Relaxed structures: Cmcm LaRh(010) on Fm-3m TaN(100)

5 cells of LaRh(010) on 8 of TaN(100), with [10-2] along [001]; the film is strained by −1.0% and −4.2% in the plane and +4.2% along its normal. The learned potential PET-MAD placed the film on the substrate, for up to three pairs of terminations. DFT then relaxed up to 6 Å on each side of the interface, with the rest of the substrate held and the rest of the film rigid, and the same atoms of each slab alone.

The strained slab of Cmcm LaRh(010) alone (20 La and 20 Rh atoms), relaxed in r2SCAN+rVV10:
40
Lattice="6.2063 6.2063 0 -6.2063 6.2063 0 0 0 22.4" pbc="T T F"
La -1.166 3.378 6.539
La 3.799 5.861 6.539
La 0.075 7.102 6.539
La -3.649 8.343 6.539
La 1.316 10.826 6.539
Rh 0.074 0.896 7.212
Rh 1.316 4.62 7.212
Rh -2.408 5.861 7.212
Rh 2.557 8.343 7.212
Rh -1.167 9.585 7.212
Rh 0.695 2.757 9.223
Rh -3.028 3.998 9.223
Rh 1.937 6.481 9.223
Rh -1.787 7.722 9.223
Rh -0.546 11.446 9.223
La 3.178 3.998 9.852
La -0.546 5.239 9.852
La -4.269 6.48 9.852
La 4.42 7.722 9.852
La 0.696 8.963 9.852
La 0.695 2.756 12.497
La -3.029 3.997 12.497
La 1.936 6.48 12.497
La -1.788 7.721 12.497
La -0.546 11.445 12.497
Rh 3.181 3.999 13.057
Rh -0.543 5.24 13.057
Rh -4.266 6.481 13.057
Rh 4.423 7.722 13.057
Rh 0.699 8.964 13.057
Rh -1.167 3.379 15.149
Rh 3.798 5.862 15.149
Rh 0.074 7.103 15.149
Rh -3.65 8.344 15.149
Rh 1.316 10.827 15.149
La 0.077 0.896 15.74
La 1.318 4.62 15.74
La -2.405 5.861 15.74
La 2.559 8.344 15.74
La -1.164 9.585 15.74
